Relaxed crystal structures

CuSCN (P63mc), relaxed in r2SCAN+D4:
{"group": "P6_3mc", "cell": {"a": 3.759, "c": 10.903}, "sites": [["Cu", "2b", "1/3", "2/3", 0], ["N", "2b", "1/3", "2/3", 0.1722], ["C", "2b", "1/3", "2/3", 0.279], ["S", "2b", "1/3", "2/3", 0.4312]]}

Sc2(CN2)3 (C2/m), relaxed in r2SCAN+D4:
{"group": "C2/m", "cell": {"a": 5.888, "b": 10.253, "c": 5.23, "beta": 111.64}, "sites": [["Sc", "4g", 0, 0.3353, 0], ["C", "2d", 0.5, 0, 0.5], ["C", "4h", 0, 0.1947, 0.5], ["N", "4i", 0.4836, 0, 0.2605], ["N", "8j", 0.8847, 0.1973, 0.2526]]}

ZnCN2 (I-42d), relaxed in r2SCAN+D4:
{"group": "I-42d", "cell": {"a": 8.704, "c": 5.431}, "sites": [["Zn", "8d", 0.9533, 0.25, 0.125], ["C", "8d", 0.4333, 0.25, 0.125], ["N", "16e", 0.0709, 0.1918, 0.8298]]}

ZnCN2 (R-3m), relaxed in r2SCAN+D4:
{"group": "R-3m", "cell": {"a": 3.222, "c": 13.985}, "sites": [["Zn", "3a", 0, 0, 0], ["C", "3b", 0, 0, 0.5], ["N", "6c", 0, 0, 0.4124]]}

Al2(CN2)3 (C2/m), relaxed in r2SCAN+D4:
{"group": "C2/m", "cell": {"a": 5.387, "b": 9.326, "c": 4.929, "beta": 111.58}, "sites": [["Al", "4g", 0, 0.3358, 0], ["C", "2d", 0.5, 0, 0.5], ["C", "4h", 0, 0.1839, 0.5], ["N", "4i", 0.469, 0, 0.2429], ["N", "8j", 0.8885, 0.1887, 0.2356]]}

ZnCN2 (P63/mmc), relaxed in r2SCAN+D4:
{"group": "P6_3/mmc", "cell": {"a": 3.222, "c": 9.332}, "sites": [["Zn", "2a", 0, 0, 0], ["C", "2c", "1/3", "2/3", 0.25], ["N", "4f", "1/3", "2/3", 0.1188]]}

Zn2Sc2(CN2)5 (C2/m), relaxed in r2SCAN+D4:
{"group": "C2/m", "cell": {"a": 5.703, "b": 16.684, "c": 5.148, "beta": 111.59}, "sites": [["Zn", "4g", 0, 0.1941, 0], ["Sc", "4g", 0, 0.3996, 0], ["C", "2d", 0.5, 0, 0.5], ["C", "4h", 0, 0.1147, 0.5], ["C", "4h", 0, 0.3008, 0.5], ["N", "4i", 0.4683, 0, 0.2531], ["N", "8j", 0.8955, 0.1153, 0.2463], ["N", "8j", 0.406, 0.1988, 0.244]]}

Zn2Sc2(CN2)5 (P-1), relaxed in r2SCAN+D4:
{"group": "P-1", "cell": {"a": 5.641, "b": 8.855, "c": 6.058, "alpha": 52.62, "beta": 106.82, "gamma": 109.12}, "sites": [["Zn", "2i", 0.1912, 0.3942, 0.003], ["Sc", "2i", 0.399, 0.7984, -0.0002], ["C", "1b", 0, 0, 0.5], ["C", "2i", 0.4287, 0.7946, 0.5139], ["C", "2i", 0.7937, 0.583, 0.5069], ["N", "2i", 0.4065, 0.8966, 0.2594], ["N", "2i", 0.9536, 0.1343, 0.2589], ["N", "2i", 0.7339, 0.6707, 0.2565], ["N", "2i", 0.5461, 0.3077, 0.2295], ["N", "2i", 0.1521, 0.5106, 0.2358]]}

ZnCN2 (I-4m2), relaxed in r2SCAN+D4:
{"group": "I-4m2", "cell": {"a": 3.329, "c": 9.262}, "sites": [["Zn", "2a", 0, 0, 0], ["C", "2c", 0, 0.5, 0.25], ["N", "4f", 0, 0.5, 0.118]]}

ZnCN2 (Cm), relaxed in r2SCAN+D4:
{"group": "Cm", "cell": {"a": 9.836, "b": 3.256, "c": 15.875, "beta": 107.46}, "sites": [["Zn", "2a", 0, 0, 0.1086], ["Zn", "2a", -0.0083, 0, 0.3171], ["Zn", "2a", -0.019, 0, 0.5253], ["Zn", "2a", 0.4845, 0, 0.7097], ["Zn", "2a", -0.001, 0, 0.8972], ["C", "2a", 0.7507, 0, 0.1643], ["C", "2a", 0.7423, 0, 0.3726], ["C", "2a", 0.7312, 0, 0.5817], ["C", "2a", 0.2417, 0, 0.7699], ["C", "2a", 0.7564, 0, 0.9566], ["N", "2a", 0.8812, 0, 0.1914], ["N", "2a", 0.8727, 0, 0.3993], ["N", "2a", 0.8617, 0, 0.6081], ["N", "2a", 0.3724, 0, 0.7963], ["N", "2a", 0.8869, 0, 0.9835], ["N", "2a", 0.621, 0, 0.1369], ["N", "2a", 0.6125, 0, 0.3457], ["N", "2a", 0.6009, 0, 0.5572], ["N", "2a", 0.1115, 0, 0.7443], ["N", "2a", 0.6268, 0, 0.9284]]}

Zn2Sc2(CN2)5 (C2/m), relaxed in PBE:
{"group": "C2/m", "cell": {"a": 5.843, "b": 16.979, "c": 5.208, "beta": 112.14}, "sites": [["Zn", "4g", 0, 0.191, 0], ["Sc", "4g", 0, 0.3998, 0], ["C", "2d", 0.5, 0, 0.5], ["C", "4h", 0, 0.1157, 0.5], ["C", "4h", 0, 0.3035, 0.5], ["N", "4i", 0.4773, 0, 0.2561], ["N", "8j", 0.8912, 0.1163, 0.247], ["N", "8j", 0.4027, 0.1961, 0.2443]]}

Zn2Sc2(CN2)5 (P-1), relaxed in PBE:
{"group": "P-1", "cell": {"a": 5.922, "b": 9.28, "c": 5.184, "alpha": 75.95, "beta": 80.93, "gamma": 113.26}, "sites": [["Zn", "2i", 0.2232, 0.3722, -0.041], ["Sc", "2i", 0.3834, 0.7986, 0.0137], ["C", "1g", 0, 0.5, 0.5], ["C", "2i", 0.214, 0.8815, 0.5074], ["C", "2i", 0.5568, 0.683, 0.5417], ["N", "2i", 0.3245, 0.9554, 0.2574], ["N", "2i", 0.8842, 0.1929, 0.2432], ["N", "2i", 0.5945, 0.7181, 0.2913], ["N", "2i", 0.4923, 0.3571, 0.201], ["N", "2i", 0.0238, 0.5886, 0.2691]]}
